Relaxed structures from a DFT study of ZrCl4 adsorbed on bare Pd(111)

They can include metastable forms and reference structures, such as a clean host or a free molecule. Learned potentials proposed many of the starting structures, and made any amorphous part.

A slab (Cl4Pd64Zr), relaxed in rev-vdW-DF2 with the first 32 atoms held:
69
Lattice="11.0752 0 0 -5.5376 9.5914 0 0 0 28.182" pbc="T T F"
Pd 0 1.599 5.033
Pd 2.769 1.599 5.033
Pd 5.539 1.599 5.033
Pd 8.308 1.599 5.033
Pd -1.384 3.997 5.033
Pd 1.384 3.997 5.033
Pd 4.154 3.997 5.033
Pd 6.923 3.997 5.033
Pd -2.769 6.395 5.033
Pd 0 6.395 5.033
Pd 2.769 6.395 5.033
Pd 5.539 6.395 5.033
Pd -4.154 8.793 5.033
Pd -1.384 8.793 5.033
Pd 1.384 8.793 5.033
Pd 4.154 8.793 5.033
Pd 1.384 0.799 7.293
Pd 4.154 0.799 7.293
Pd 6.923 0.799 7.293
Pd 9.692 0.799 7.293
Pd 0 3.198 7.293
Pd 2.769 3.198 7.293
Pd 5.539 3.198 7.293
Pd 8.308 3.198 7.293
Pd -1.384 5.595 7.293
Pd 1.384 5.595 7.293
Pd 4.154 5.595 7.293
Pd 6.923 5.595 7.293
Pd -2.769 7.994 7.293
Pd 0 7.994 7.293
Pd 2.769 7.994 7.293
Pd 5.539 7.994 7.293
Pd 2.774 0.003 9.53
Pd 11.07 0.004 9.531
Pd 1.385 2.392 9.53
Pd 6.922 2.399 9.534
Pd 0 4.795 9.537
Pd 2.771 4.795 9.538
Pd -1.39 7.197 9.53
Pd 1.386 7.195 9.537
Pd 4.159 7.197 9.53
Pd 6.922 7.188 9.531
Pd -1.386 2.414 9.56
Pd 4.157 2.413 9.56
Pd -2.759 4.788 9.562
Pd 5.527 4.786 9.56
Pd 0.012 9.588 9.562
Pd 2.754 9.586 9.56
Pd 0.01 1.585 11.799
Pd 2.764 1.584 11.8
Pd 5.539 1.597 11.8
Pd 8.311 1.596 11.794
Pd 1.387 3.997 11.813
Pd 6.924 3.997 11.8
Pd -2.773 6.405 11.801
Pd 0.005 6.392 11.812
Pd 2.77 6.392 11.813
Pd 5.548 6.406 11.801
Pd -4.149 8.79 11.797
Pd -1.395 8.791 11.8
Pd 4.171 8.791 11.799
Pd -1.37 4 11.89
Pd 4.142 4.003 11.89
Pd 1.388 8.778 11.89
Zr 1.386 5.595 14.117
Cl 3.553 4.343 14.225
Cl -0.793 4.374 14.226
Cl 1.353 8.092 14.226
Cl 1.399 5.588 16.494

A slab (Cl4Pd64Zr), relaxed in vdW-DF2 with the first 32 atoms held:
69
Lattice="11.5682 0 0 -5.7841 10.0183 0 0 0 29.4364" pbc="T T F"
Pd 0 1.671 5.257
Pd 2.892 1.671 5.257
Pd 5.785 1.671 5.257
Pd 8.677 1.671 5.257
Pd -1.446 4.175 5.257
Pd 1.445 4.175 5.257
Pd 4.339 4.175 5.257
Pd 7.231 4.175 5.257
Pd -2.892 6.68 5.257
Pd 0 6.68 5.257
Pd 2.892 6.68 5.257
Pd 5.785 6.68 5.257
Pd -4.339 9.184 5.257
Pd -1.446 9.184 5.257
Pd 1.445 9.184 5.257
Pd 4.339 9.184 5.257
Pd 1.445 0.835 7.618
Pd 4.339 0.835 7.618
Pd 7.231 0.835 7.618
Pd 10.123 0.835 7.618
Pd 0 3.34 7.618
Pd 2.892 3.34 7.618
Pd 5.785 3.34 7.618
Pd 8.677 3.34 7.618
Pd -1.446 5.844 7.618
Pd 1.445 5.844 7.618
Pd 4.339 5.844 7.618
Pd 7.231 5.844 7.618
Pd -2.892 8.349 7.618
Pd 0 8.349 7.618
Pd 2.892 8.349 7.618
Pd 5.785 8.349 7.618
Pd 2.902 0.002 9.948
Pd 11.564 0.003 9.949
Pd 1.451 2.498 9.95
Pd -1.447 7.515 9.949
Pd 4.347 7.514 9.95
Pd 7.234 7.505 9.949
Pd -1.445 2.522 9.985
Pd 4.347 2.521 9.985
Pd 7.234 2.503 9.956
Pd -2.876 4.997 9.988
Pd 0.005 5.006 9.96
Pd 2.896 5.007 9.961
Pd 5.775 4.994 9.985
Pd 1.452 7.512 9.96
Pd 0.019 10.011 9.988
Pd 2.878 10.01 9.985
Pd 0.021 1.648 12.315
Pd 2.894 1.648 12.316
Pd 5.793 1.665 12.323
Pd 8.689 1.663 12.314
Pd 1.456 4.18 12.343
Pd 7.239 4.17 12.324
Pd -2.891 6.69 12.318
Pd 0.018 6.669 12.34
Pd 2.893 6.669 12.342
Pd 5.804 6.689 12.316
Pd -4.326 9.177 12.316
Pd -1.455 9.178 12.318
Pd 4.368 9.177 12.315
Pd -1.426 4.175 12.416
Pd 4.335 4.176 12.417
Pd 1.456 9.167 12.416
Zr 1.459 5.837 14.782
Cl -0.741 4.598 14.887
Cl 3.651 4.572 14.881
Cl 1.432 8.361 14.887
Cl 1.477 5.826 17.194
